Relaxed structures: Cmcm La3TaO7(100) on Cmc21 Bi2GeO5(100)

1 cell of La3TaO7(100) on 2 of Bi2GeO5(100), with [001] along [01-1]; the film is strained by +2.2% and −1.5% in the plane and −0.1% along its normal. The learned potential PET-MAD placed the film on the substrate, for up to three pairs of terminations. DFT then relaxed up to 6 Å on each side of the interface, with the rest of the substrate held and the rest of the film rigid, and the same atoms of each slab alone.

The interface (24 Bi, 12 Ge, 24 La, 116 O and 8 Ta atoms), relaxed in r2SCAN+rVV10:
184
Lattice="5.356 5.4836 0 -5.356 5.4836 0 0 0 60.48" pbc="T T F"
O -3.546 4.865 7.058
O 1.809 4.865 7.058
O -0.868 6.119 7.06
O 4.488 6.119 7.06
Bi -0.03 4.469 7.947
Bi -0.03 9.953 7.947
Bi -2.708 6.511 7.952
Bi 2.648 6.511 7.952
O -1.944 5.014 9.437
O 3.412 5.013 9.437
O -4.623 5.96 9.439
O 0.733 5.96 9.439
O -1.409 2.351 10.271
O 1.27 3.139 10.268
O -1.409 7.835 10.271
O 1.269 8.623 10.268
Ge 0.226 1.696 10.558
Ge -2.452 3.795 10.556
Ge 2.904 3.795 10.556
Ge 0.226 7.179 10.558
O 0.362 1.156 12.205
O -2.316 4.335 12.203
O 3.04 4.335 12.203
O 0.362 6.64 12.205
Bi 0.017 4.258 13.203
Bi -2.661 6.71 13.203
Bi 2.695 6.71 13.203
Bi 0.017 9.741 13.203
O 1.461 2.69 14.502
O -1.217 2.794 14.502
O -3.895 5.431 14.473
O 1.461 5.431 14.473
O -1.217 5.536 14.473
O 4.139 5.536 14.473
O 1.461 8.173 14.502
O -1.217 8.278 14.502
Bi 0.017 1.516 15.772
Bi -2.661 3.968 15.772
Bi 2.695 3.968 15.772
Bi 0.017 6.999 15.772
O 0.452 3.678 16.885
O -2.226 7.29 16.885
O 3.13 7.29 16.885
O 0.452 9.161 16.885
Ge 0.166 4.457 18.405
O -1.546 4.992 18.405
O 3.81 4.992 18.405
O -4.224 5.975 18.405
O 1.132 5.975 18.405
Ge -2.512 6.511 18.405
Ge 2.844 6.511 18.405
Ge 0.166 9.94 18.405
O 0.452 3.678 19.926
O -2.226 7.29 19.926
O 3.13 7.29 19.926
O 0.452 9.161 19.926
Bi 0.017 1.516 21.039
Bi -2.661 3.968 21.039
Bi 2.695 3.968 21.039
Bi 0.017 6.999 21.039
O 1.461 2.69 22.309
O -1.217 2.794 22.309
O -3.895 5.431 22.338
O 1.461 5.431 22.338
O -1.217 5.536 22.338
O 4.139 5.536 22.338
O 1.461 8.173 22.309
O -1.217 8.278 22.309
Bi 0.017 4.258 23.608
Bi -2.661 6.71 23.608
Bi 2.695 6.71 23.608
Bi 0.017 9.741 23.608
O 0.354 1.032 24.622
O 0.35 6.503 24.609
O 3.041 4.514 24.667
O -2.246 4.497 24.842
Ge 0.115 1.745 26.183
O 1.022 3.276 26.232
Ge 2.722 3.777 26.199
Ge 0.057 7.167 26.177
O -1.639 7.775 26.245
Ge -2.561 3.638 26.309
O 1.074 8.624 26.319
O -1.61 2.13 26.355
O 0.705 0.825 27.523
O 3.088 4.713 27.618
O 0.125 6.123 27.552
O -2.411 4.327 27.895
Bi -2.014 6.213 28.719
Bi 0.164 10.266 28.856
Bi 2.041 5.86 29.117
O 4.055 5.815 29.938
O -3.737 5.693 30.036
O 1.728 4.175 30.294
O -0.945 5.326 30.273
Bi -0.222 3.373 30.804
La 3.531 4.632 32.161
La -2.768 5.706 32.276
O -1.01 3.861 32.649
O 2.154 2.818 32.981
O 2.101 6.016 32.957
O -0.214 0.611 33.124
O 1.425 9.459 33.221
O -1.038 6.724 33.545
La 2.824 7.85 34.342
La 0.5 4.877 34.36
O -1.287 9.511 34.555
Ta 0.395 10.548 34.642
Ta -2.238 7.772 34.675
O -3.285 6.098 34.788
O 1.762 3.257 35.806
O -1.121 3.768 35.822
O 1.796 6.278 35.866
O 1.211 9.222 35.897
O -0.361 0.676 36.043
O -1.325 7.24 36.281
La 3.268 4.779 37.075
La -2.521 5.229 37.091
La 0.12 2.553 37.568
La 0.638 7.514 37.566
O -3.776 6.537 38.645
O -0.825 9.008 38.645
O -3.093 3.486 38.715
O 1.556 4.223 38.714
O -0.801 5.846 38.717
O 3.844 6.583 38.714
O -0.597 3.301 40.103
Ta 0.379 5.034 40.104
O 1.355 6.762 40.105
La -2.3 7.772 40.104
Ta 3.056 7.776 40.103
La 0.377 10.515 40.104
O -3.091 3.487 41.492
O 1.555 4.219 41.492
O -0.8 5.846 41.493
O 3.844 6.583 41.495
O -3.777 6.539 41.563
O -0.826 9.008 41.561
La 0.119 2.554 42.64
La 0.638 7.515 42.641
La 3.316 4.772 43.146
La -2.558 5.295 43.147
O -1.098 3.796 44.225
O 1.853 6.266 44.224
O -0.415 0.744 44.294
O 1.877 3.104 44.296
O -1.122 6.965 44.294
O 1.166 9.325 44.293
La 0.378 5.03 45.684
O -3.276 6.043 45.683
Ta -2.299 7.776 45.684
La 3.055 7.773 45.684
O -1.323 9.504 45.684
Ta 0.378 10.518 45.683
O -0.413 0.745 47.072
O 1.878 3.104 47.073
O -1.099 3.797 47.143
O 1.852 6.266 47.141
O -1.123 6.961 47.072
O 1.166 9.325 47.075
La 3.316 4.773 48.221
La -2.559 5.295 48.219
La 0.182 2.485 48.697
La 0.577 7.579 48.703
O -3.076 3.498 49.784
O 1.554 4.234 49.777
O -0.811 5.853 49.8
O 3.822 6.575 49.788
O -3.764 6.503 49.908
O -0.838 9.042 49.908
O -0.601 3.308 51.13
Ta 0.382 5.038 51.119
O 1.356 6.768 51.14
Ta 3.058 7.784 51.111
La -2.295 7.769 51.454
La 0.378 10.511 51.501
O -3.136 3.387 52.563
O 1.472 4.182 52.551
O -0.685 5.862 52.584
O 3.874 6.705 52.581
O -3.978 6.769 52.849
O -0.618 8.766 52.85
La -0.033 2.741 53.457
La 0.812 7.33 53.467

The strained slab of Cmcm La3TaO7(100) alone (24 La, 56 O and 8 Ta atoms), relaxed in r2SCAN+rVV10:
88
Lattice="5.356 5.4836 0 -5.356 5.4836 0 0 0 34.56" pbc="T T F"
La 3.382 4.676 6.7
La -2.845 5.606 6.696
O -1.655 3.938 7.237
O 1.739 5.908 7.217
O 2.064 2.86 7.319
O 0.687 9.768 7.288
O -1.215 6.693 7.927
O 4.417 6.34 7.963
La 2.471 7.792 8.613
La 0.184 4.674 8.651
O 3.803 4.008 9.03
O -3.508 6.034 9.007
Ta -2.441 7.745 9.057
Ta 0.13 10.592 9.061
O 1.493 3.12 10.14
O 0.973 9.133 10.108
O -1.408 3.658 10.235
O 1.514 6.177 10.228
O -0.393 0.478 10.682
O -1.589 7.142 10.654
La 2.974 4.748 11.464
La -2.81 5.163 11.459
La -0.149 2.496 11.941
La 0.369 7.456 11.939
O -4.045 6.48 13.018
O -1.094 8.95 13.017
O 1.287 4.165 13.087
O -1.07 5.788 13.089
O 3.575 6.525 13.086
O 1.995 8.912 13.088
O -0.866 3.244 14.476
Ta 0.11 4.976 14.477
O 1.086 6.705 14.477
La -2.569 7.715 14.477
Ta 2.787 7.719 14.476
La 0.108 10.458 14.477
O 1.286 4.162 15.865
O -1.069 5.789 15.866
O -4.046 6.482 15.936
O 3.575 6.526 15.868
O 1.996 8.913 15.865
O -1.095 8.951 15.934
La -0.15 2.496 17.012
La 0.369 7.457 17.014
La 3.047 4.715 17.519
La -2.827 5.237 17.52
O -1.367 3.738 18.597
O 1.584 6.208 18.597
O 1.608 3.047 18.669
O 4.673 6.171 18.667
O -1.391 6.907 18.667
O 0.897 9.267 18.666
O 3.764 3.963 20.057
La 0.109 4.973 20.056
O -3.544 5.985 20.056
Ta -2.568 7.718 20.057
La 2.786 7.716 20.056
Ta 0.109 10.461 20.055
O 1.61 3.047 21.445
O 4.674 6.172 21.445
O -1.392 6.904 21.445
O 0.897 9.268 21.447
O -1.368 3.74 21.515
O 1.583 6.209 21.514
La 3.047 4.716 22.593
La -2.828 5.238 22.592
La -0.087 2.428 23.07
La 0.309 7.522 23.076
O -3.345 3.441 24.157
O 1.285 4.176 24.15
O -1.079 5.795 24.173
O 3.554 6.518 24.161
O -4.032 6.446 24.281
O -1.107 8.985 24.281
O -0.869 3.25 25.502
Ta 0.113 4.98 25.491
O 1.087 6.711 25.513
Ta 2.789 7.727 25.484
La -2.563 7.712 25.827
La 0.11 10.454 25.874
O 1.203 4.124 26.924
O 1.952 8.814 26.936
O -0.953 5.804 26.957
O 3.605 6.647 26.954
O 1.109 1.228 27.222
O -0.886 8.708 27.223
La -0.302 2.684 27.829
La 0.544 7.273 27.84
